Relaxed structures from a DFT study of the aqueous cleavage of the Ge-Si bond of Ge(OSiH3)2(SiH3)-SiH3 (a cluster model of SiGe under its native oxide) by HF; 3 further explicit waters

They can include metastable forms and fragments. Learned potentials proposed many of the starting structures.

The reactants' complex (1 F, 1 Ge, 19 H, 5 O and 4 Si atoms, singlet), relaxed in B3LYP-D4 in a continuum of water:
30
pbc="F F F"
Si 2.379 0.815 -0.53
O 0.829 0.738 -1.112
Ge -0.333 -0.678 -1.091
Si -2.549 0.176 -0.71
O 0.183 -1.472 0.48
Si 0.862 -2.923 0.892
Si 0.286 -2.088 -2.946
F -2.508 -0.348 3.46
O -0.311 0.241 2.614
O -0.322 2.835 1.859
O -0.547 3.114 -0.865
H 3.082 -0.468 -0.783
H 2.384 1.09 0.926
H 3.063 1.918 -1.243
H -2.989 0.912 -1.918
H -3.422 -1 -0.479
H -2.534 1.058 0.477
H -0.141 -3.776 1.573
H 2 -2.668 1.806
H 1.344 -3.613 -0.331
H -0.157 -1.397 -4.181
H -0.393 -3.399 -2.817
H 1.759 -2.253 -2.945
H -0.096 -0.333 1.844
H -0.297 1.178 2.281
H -1.598 -0.097 3.094
H 0.512 3.253 2.121
H -0.393 2.995 0.885
H -0.084 3.866 -1.264
H -0.009 2.324 -1.096

The products' complex (1 F, 1 Ge, 19 H, 5 O and 4 Si atoms, singlet), relaxed in B3LYP-D4 in a continuum of water:
30
pbc="F F F"
Si 0.092 0.098 3.42
O -0.094 1.048 2.069
Ge 0.773 1.275 0.528
Si -0.362 2.586 -1.127
O 1.331 -0.369 0.087
Si 2.814 -1.121 0.022
Si 0.402 -1.008 -3.212
F 2.31 2.042 1.026
O -2.967 -0.533 -0.366
O -0.87 -2.102 0.467
O -2.853 1.637 1.369
H -1.214 -0.533 3.716
H 1.12 -0.942 3.181
H 0.504 0.955 4.556
H 0.681 2.961 -2.104
H -1.407 1.728 -1.715
H -0.906 3.757 -0.409
H 3.569 -0.878 1.273
H 3.591 -0.616 -1.134
H 2.543 -2.567 -0.135
H 1.09 0.287 -2.992
H 1.211 -2.105 -2.629
H 0.246 -1.235 -4.671
H -2.925 0.875 0.748
H -1.966 1.529 1.757
H -2.217 -1.117 -0.092
H -0.773 -2.889 -0.092
H -0.071 -1.564 0.285
H -2.719 -0.223 -1.251
H -0.934 -0.976 -2.573

An intermediate (1 F, 1 Ge, 19 H, 5 O and 4 Si atoms, singlet), relaxed in B3LYP-D4 in a continuum of water:
30
pbc="F F F"
Si 2.341 -2.918 0.181
O 0.95 -2.057 0.296
Ge 0.524 -0.313 0.552
Si 1.424 0.989 -1.259
O -1.281 -0.884 -1.032
Si -1.176 -2.155 -2.092
Si -1.379 -0.267 2.007
F 1.886 0.083 1.792
O 0.971 2.67 2.312
O -0.829 3.08 0.234
O -2.391 1.464 -1.365
H 3.433 -2.104 -0.412
H 2.782 -3.394 1.518
H 2.083 -4.095 -0.685
H 0.379 1.405 -2.218
H 2.135 2.168 -0.712
H 2.398 0.101 -1.944
H -2.24 -2.016 -3.117
H 0.147 -2.163 -2.762
H -1.361 -3.419 -1.346
H -2.377 0.717 1.536
H -0.936 0.082 3.379
H -1.959 -1.632 2
H -0.4 3.764 -0.301
H 1.435 1.809 2.279
H 0.544 2.689 3.182
H -0.203 2.907 0.977
H -1.843 2.024 -0.761
H -3.286 1.497 -0.996
H -1.772 -0.033 -1.245

An intermediate (1 F, 1 Ge, 19 H, 5 O and 4 Si atoms, singlet), relaxed in B3LYP-D4 in a continuum of water:
30
pbc="F F F"
Si -0.665 2.551 -0.679
O -0.724 0.991 -0.117
Ge -0.276 -0.518 -1.121
Si 0.821 -2.259 0.099
O 1.221 0.379 -1.913
Si 2.704 0.795 -1.38
Si -1.638 -0.691 -3.075
F -2.01 -1.425 -0.215
O -0.773 0.581 2.409
O 1.721 0.124 2.966
O -2.253 -1.461 2.321
H -1.1 2.599 -2.096
H 0.696 3.128 -0.563
H -1.592 3.345 0.161
H 2.299 -2.137 -0.012
H 0.436 -2.235 1.528
H 0.405 -3.55 -0.504
H 3.082 2.133 -1.907
H 3.738 -0.18 -1.824
H 2.757 0.855 0.11
H -1.944 -2.123 -3.325
H -0.963 -0.129 -4.273
H -2.906 0.046 -2.842
H -2.237 -1.502 1.315
H -0.756 0.783 1.405
H 0.188 0.373 2.673
H 2.069 0.732 3.639
H 2.231 0.324 2.162
H -1.366 -0.272 2.491
H -3.167 -1.254 2.568
